Relaxed structures: F-43m GaN(110) on F-43m CuCl(110)

3 cells of GaN(110) on 2 of CuCl(110), with [1-1-2] along [001]; the film is strained by −3.2% and −3.2% in the plane and +2.0% along its normal. The learned potential PET-MAD placed the film on the substrate, for up to three pairs of terminations. DFT then relaxed up to 6 Å on each side of the interface, with the rest of the substrate held and the rest of the film rigid, and the same atoms of each slab alone.

The interface (24 Cl, 24 Cu, 36 Ga and 36 N atoms), relaxed in r2SCAN+rVV10:
120
Lattice="0 5.3291 0 -7.5365 0 0 0 0 53.76" pbc="T T F"
Cl -7.525 3.621 6.576
Cl -3.757 3.621 6.576
Cu -5.638 2.866 7.641
Cu -1.87 2.866 7.641
Cu -7.521 4.483 8.613
Cu -3.753 4.483 8.613
Cl -5.646 0.84 8.716
Cl -1.877 0.84 8.716
Cu -5.656 2.542 10.183
Cu -1.888 2.542 10.183
Cl -3.769 3.783 10.748
Cl -0.001 3.783 10.748
Cu -3.768 0 12.437
Cu 0 0 12.437
Cl -5.652 1.332 12.437
Cl -1.884 1.332 12.437
Cu -5.652 2.665 14.321
Cu -1.884 2.665 14.321
Cl -3.768 3.997 14.321
Cl 0 3.997 14.321
Cu -3.768 0 16.205
Cu 0 0 16.205
Cl -5.652 1.332 16.205
Cl -1.884 1.332 16.205
Cu -5.652 2.665 18.089
Cu -1.884 2.665 18.089
Cl -3.768 3.997 18.089
Cl 0 3.997 18.089
Cu -3.768 0 19.973
Cu 0 0 19.973
Cl -5.652 1.332 19.973
Cl -1.884 1.332 19.973
Cu -5.652 2.665 21.857
Cu -1.884 2.665 21.857
Cl -3.768 3.997 21.857
Cl 0 3.997 21.857
Cl -1.92 1.222 23.645
Cu -3.879 0.02 23.723
Cl -5.665 1.421 23.744
Cu -7.46 0.064 23.869
Cu -5.75 4.08 25.224
Cl -0.326 3.574 25.297
Cl -3.669 4.319 25.849
Cl -5.595 1.834 27.046
Cl -1.129 0.649 27.341
Cu -0.524 2.951 27.461
Cu -3.455 0.089 27.81
Cu -5.553 3.848 27.971
N -3.623 1.359 29.31
Ga -3.059 3.189 29.29
N -1.174 3.267 29.266
Ga -0.526 5.021 29.344
Ga -5.492 1.379 29.388
N -6.18 4.974 29.359
Ga -3.04 0.546 30.94
N -1.141 0.572 30.935
N -6.188 2.313 30.914
Ga -0.564 2.383 30.872
N -3.657 4.063 30.941
Ga -5.56 4.113 30.955
N -1.139 3.211 32.537
Ga -0.54 5.022 32.548
N -3.663 1.412 32.557
Ga -5.571 1.454 32.551
Ga -3.046 3.217 32.557
N -6.171 4.975 32.567
N -1.147 0.541 34.171
Ga -3.054 0.563 34.173
N -6.172 2.312 34.169
Ga -0.542 2.351 34.159
Ga -5.562 4.119 34.175
N -3.656 4.082 34.173
N -3.658 1.423 35.789
Ga -5.564 1.456 35.789
Ga -3.052 3.232 35.789
N -1.146 3.199 35.789
N -6.17 4.976 35.789
Ga -0.54 5.008 35.789
N -1.146 0.535 37.411
Ga -3.052 0.568 37.411
N -6.17 2.311 37.411
Ga -0.54 2.344 37.411
Ga -5.564 4.12 37.411
N -3.658 4.087 37.411
N -3.658 1.423 39.033
Ga -5.564 1.456 39.033
Ga -3.052 3.232 39.033
N -1.146 3.199 39.033
N -6.17 4.976 39.033
Ga -0.54 5.008 39.033
N -1.146 0.535 40.655
Ga -3.052 0.568 40.655
N -6.17 2.311 40.655
Ga -0.54 2.344 40.655
Ga -5.564 4.12 40.655
N -3.658 4.087 40.655
N -3.658 1.423 42.277
Ga -5.564 1.456 42.277
Ga -3.052 3.232 42.277
N -1.146 3.199 42.277
N -6.17 4.976 42.277
Ga -0.54 5.008 42.277
N -1.139 0.527 43.901
Ga -3.045 0.56 43.876
N -6.163 2.304 43.901
Ga -0.533 2.336 43.876
Ga -5.558 4.113 43.876
N -3.651 4.08 43.901
N -3.658 1.427 45.508
N -1.146 3.203 45.508
N -6.17 4.98 45.508
Ga -5.557 1.447 45.553
Ga -3.045 3.224 45.553
Ga -0.532 5 45.553
Ga -2.929 0.402 46.943
Ga -0.417 2.178 46.943
Ga -5.441 3.955 46.943
N -1.127 0.516 47.19
N -6.151 2.293 47.19
N -3.639 4.069 47.19

The strained slab of F-43m GaN(110) alone (36 Ga and 36 N atoms), relaxed in r2SCAN+rVV10:
72
Lattice="0 5.3291 0 -7.5365 0 0 0 0 32" pbc="T T F"
N -3.647 1.404 7.027
N -1.135 3.18 7.027
N -6.16 4.957 7.027
Ga -5.452 1.292 7.266
Ga -2.94 3.068 7.266
Ga -0.428 4.845 7.266
N -1.154 0.543 8.707
Ga -3.054 0.565 8.667
N -6.179 2.32 8.707
Ga -0.542 2.341 8.667
Ga -5.566 4.117 8.667
N -3.667 4.096 8.707
N -3.659 1.421 10.321
Ga -5.566 1.454 10.34
Ga -3.054 3.23 10.34
N -1.147 3.197 10.322
N -6.171 4.973 10.322
Ga -0.542 5.006 10.34
N -1.151 0.538 11.948
Ga -3.058 0.571 11.942
N -6.175 2.315 11.948
Ga -0.546 2.348 11.942
Ga -5.57 4.124 11.942
N -3.663 4.091 11.948
N -3.662 1.425 13.564
Ga -5.569 1.458 13.564
Ga -3.057 3.234 13.564
N -1.15 3.202 13.564
N -6.174 4.978 13.564
Ga -0.544 5.011 13.564
N -1.15 0.537 15.186
Ga -3.057 0.57 15.186
N -6.174 2.313 15.186
Ga -0.544 2.346 15.186
Ga -5.569 4.123 15.186
N -3.662 4.09 15.186
N -3.662 1.425 16.808
Ga -5.569 1.458 16.808
Ga -3.057 3.234 16.808
N -1.15 3.202 16.808
N -6.174 4.978 16.808
Ga -0.544 5.011 16.808
N -1.15 0.537 18.43
Ga -3.057 0.57 18.43
N -6.174 2.313 18.43
Ga -0.544 2.346 18.43
Ga -5.569 4.123 18.43
N -3.662 4.09 18.43
N -3.662 1.425 20.052
Ga -5.569 1.458 20.052
Ga -3.057 3.234 20.052
N -1.15 3.202 20.052
N -6.174 4.978 20.052
Ga -0.544 5.011 20.052
N -1.143 0.53 21.676
Ga -3.05 0.562 21.652
N -6.167 2.306 21.676
Ga -0.537 2.339 21.652
Ga -5.562 4.115 21.652
N -3.655 4.082 21.676
Ga -5.561 1.45 23.328
N -3.662 1.429 23.284
Ga -3.049 3.226 23.328
N -1.15 3.206 23.284
N -6.175 4.982 23.284
Ga -0.537 5.003 23.328
Ga -2.933 0.404 24.718
Ga -0.421 2.181 24.718
Ga -5.446 3.957 24.718
N -1.131 0.518 24.965
N -6.155 2.295 24.965
N -3.643 4.071 24.965
